Relaxed structures from a DFT study of the ligand transfer O* + Hhfac → O-H* + hfac*, which hands hfac to a top Al atom (originally bonded to 3 O) on bare α-Al2O3(0001)

They can include metastable forms and reference structures, such as a clean host or a free molecule. Learned potentials proposed many of the starting structures, and made any amorphous part.

A slab (Al56C5F6H2O86), relaxed in r2SCAN+rVV10 with the first 35 atoms held:
155
Lattice="12.5758 0 0 -6.2879 10.891 0 0 0 27.5" pbc="T T F"
Al 0.001 0 6
Al 8.085 1.556 6
Al 3.594 3.112 6
Al -0.897 4.668 6
Al 7.187 6.224 6
Al 2.696 7.78 6
Al -1.796 9.335 6
O 11.002 0.59 6.137
O 1.299 1.069 6.137
O 3.871 1.453 6.137
O 6.511 2.146 6.137
O 9.383 2.625 6.137
O -0.621 3.009 6.137
O 2.019 3.702 6.137
O 4.892 4.181 6.137
O 7.464 4.565 6.137
O -2.472 5.258 6.137
O 0.401 5.737 6.137
O 2.972 6.121 6.137
O 5.612 6.814 6.137
O -4.091 7.293 6.137
O -1.519 7.677 6.137
O 1.121 8.369 6.137
O 3.994 8.848 6.137
O 6.565 9.233 6.137
O -3.37 9.925 6.137
O -0.498 10.404 6.137
O 2.074 10.789 6.137
Al 5.391 1.038 7.002
Al 0.899 2.594 7.002
Al 8.984 4.149 7.002
Al 4.492 5.705 7.002
Al 0.001 7.261 7.002
Al -4.491 8.817 7.002
Al 3.594 10.373 7.002
Al 2.697 0.511 7.284
Al 10.773 2.073 7.282
Al 6.294 3.631 7.284
Al 1.801 5.195 7.281
Al -2.698 6.747 7.283
Al 5.391 8.296 7.289
Al 0.898 9.853 7.285
O 4.275 0.07 8.269
O 6.797 0.564 8.276
O 9.599 0.93 8.275
O -0.211 1.614 8.294
O 2.302 2.13 8.291
O 5.111 2.492 8.277
O 7.879 3.171 8.28
O 10.41 3.661 8.292
O 0.602 4.039 8.28
O 3.362 4.713 8.304
O 5.885 5.227 8.284
O 8.7 5.594 8.276
O -1.111 6.294 8.265
O 1.403 6.777 8.282
O 4.197 7.149 8.287
O 6.967 7.844 8.287
O -3.101 8.349 8.269
O -0.284 8.716 8.272
O 2.484 9.398 8.278
O 4.99 9.89 8.278
O -4.79 10.291 8.3
Al -0.901 4.71 9.148
Al 8.094 1.55 9.176
Al 3.631 3.094 9.189
Al 7.193 6.221 9.181
Al 2.69 7.787 9.185
Al -1.8 9.336 9.162
Al 6.256 10.868 9.201
Al 0.897 2.595 9.481
Al 5.399 1.032 9.584
Al 8.978 4.135 9.607
Al 4.492 5.711 9.59
Al 0 7.276 9.617
Al -4.489 8.818 9.617
Al 3.587 10.361 9.593
O -2.275 5.134 10.438
O -1.537 7.886 10.425
O -0.679 10.314 10.45
O 8.372 0.099 10.48
O 11.167 0.459 10.484
O 3.888 1.671 10.469
O 6.685 2.037 10.471
O 9.214 2.508 10.469
O 4.672 4.088 10.494
O 7.459 4.774 10.462
O 0.215 5.608 10.458
O 2.973 6.324 10.489
O 5.779 6.701 10.492
O 8.303 7.18 10.469
O 1.32 8.257 10.453
O 3.809 8.749 10.493
O 6.568 9.462 10.483
O -3.188 9.83 10.463
O 1.119 1.061 10.558
O -0.51 3.167 10.591
O 2.079 3.559 10.58
Al 2.728 0.479 11.528
Al 10.759 2.046 11.532
Al 6.302 3.632 11.478
Al 1.793 5.263 11.462
Al -2.685 6.749 11.473
Al 5.391 8.284 11.498
Al 0.889 9.839 11.464
Al -0.967 4.71 11.723
Al -1.781 9.311 11.724
Al 8.081 1.561 11.752
Al 3.594 3.097 11.808
Al 7.211 6.221 11.766
Al 2.65 7.778 11.791
Al 6.284 10.837 11.828
Al 0.9 2.493 12.038
O -0.259 8.895 12.525
O 6.97 0.446 12.616
O -0.399 1.508 12.606
O 2.454 1.985 12.597
O 5.121 2.693 12.64
O 7.689 3.088 12.598
O -2.039 3.582 12.602
O 0.602 4.187 12.639
O 3.162 4.65 12.627
O 6.066 5.116 12.626
O 8.725 5.772 12.623
O -1.265 6.215 12.579
O 1.485 6.677 12.646
O 4.191 7.352 12.633
O 6.815 7.748 12.636
O -2.901 8.218 12.599
O 2.28 9.301 12.642
O -4.749 10.407 12.635
O -2.168 10.836 12.623
O 9.585 1.135 12.655
O 5.148 9.752 12.663
Al 5.401 1.03 12.778
Al 4.487 5.698 12.761
Al 3.578 10.364 12.777
Al 8.97 4.126 13.004
Al -4.454 8.774 13.029
Al -0.059 7.316 13.165
H 0.612 4.385 13.592
F 9.049 3.736 14.913
O -0.658 7.691 14.873
F -4.016 8.499 14.986
O -0.329 4.877 15.117
C -1.805 7.393 15.322
F -2.229 9.747 15.301
F 10.887 2.58 15.361
C -1.506 4.979 15.436
C -2.292 6.148 15.62
C 10.284 3.673 15.705
C -2.725 8.595 15.653
H -3.307 6.05 15.983
F 9.828 3.578 16.944
F -3.07 8.62 16.932
